Relaxed point defects in YSbCa4Te4 (I4/m)

Each is one defect in a periodic cell, named by the atoms that it adds and removes. Nearby atoms may have rearranged, and its site needn't be the most stable one. Unless it was free, the lattice is the bulk crystal's, which may come from another functional.

One Te vacancy (Ca24Sb6Te23Y6), relaxed in r2SCAN+rVV10:
59
Lattice="0 -10.0091 0 10.0091 0 0 0 0 18.861" pbc="T T T"
Ca 5.955 -7.955 0
Te 9.053 -7.055 0
Ca 2.06 -6.038 0
Sb 4.984 -5 0
Ca 7.949 -4.036 0
Te 0.962 -2.972 0
Ca 3.999 -2.016 0
Te 7.033 -0.947 0
Y 10.006 -0.01 0
Ca 2.949 -9.033 3.038
Te 5.946 -7.975 3.125
Ca 9.033 -7.062 3.138
Te 2.04 -5.97 3.13
Y 5.004 -4.998 3.144
Te 7.973 -4.051 3.141
Ca 0.978 -2.953 3.138
Te 4.05 -2.025 3.13
Ca 7.065 -0.976 3.14
Sb 0.014 0 3.123
Te 2.968 -9.052 6.243
Y 0.01 -10.008 6.281
Ca 5.971 -7.953 6.281
Te 9.05 -7.044 6.281
Ca 2.056 -5.987 6.282
Sb 5.003 -4.998 6.282
Ca 7.955 -4.028 6.286
Te 0.958 -2.97 6.282
Ca 4.029 -2.046 6.282
Te 7.049 -0.95 6.281
Sb 0.008 -10.008 9.431
Ca 2.952 -9.032 9.431
Te 5.958 -7.969 9.431
Ca 9.035 -7.06 9.431
Te 2.039 -5.961 9.431
Y 5.005 -5.001 9.431
Te 7.973 -4.049 9.431
Ca 0.979 -2.949 9.431
Te 4.053 -2.032 9.431
Ca 7.064 -0.972 9.431
Y 0.01 -10.008 12.58
Te 2.968 -9.052 12.618
Ca 5.971 -7.953 12.58
Te 9.05 -7.044 12.58
Ca 2.056 -5.987 12.579
Sb 5.003 -4.998 12.579
Ca 7.955 -4.028 12.575
Te 0.958 -2.97 12.579
Ca 4.029 -2.046 12.579
Te 7.049 -0.95 12.58
Te 5.946 -7.975 15.736
Ca 9.033 -7.062 15.723
Te 2.04 -5.97 15.731
Y 5.004 -4.998 15.717
Te 7.973 -4.051 15.72
Ca 0.978 -2.953 15.723
Te 4.05 -2.025 15.731
Ca 7.065 -0.976 15.721
Sb 0.014 0 15.738
Ca 2.949 -9.033 15.823
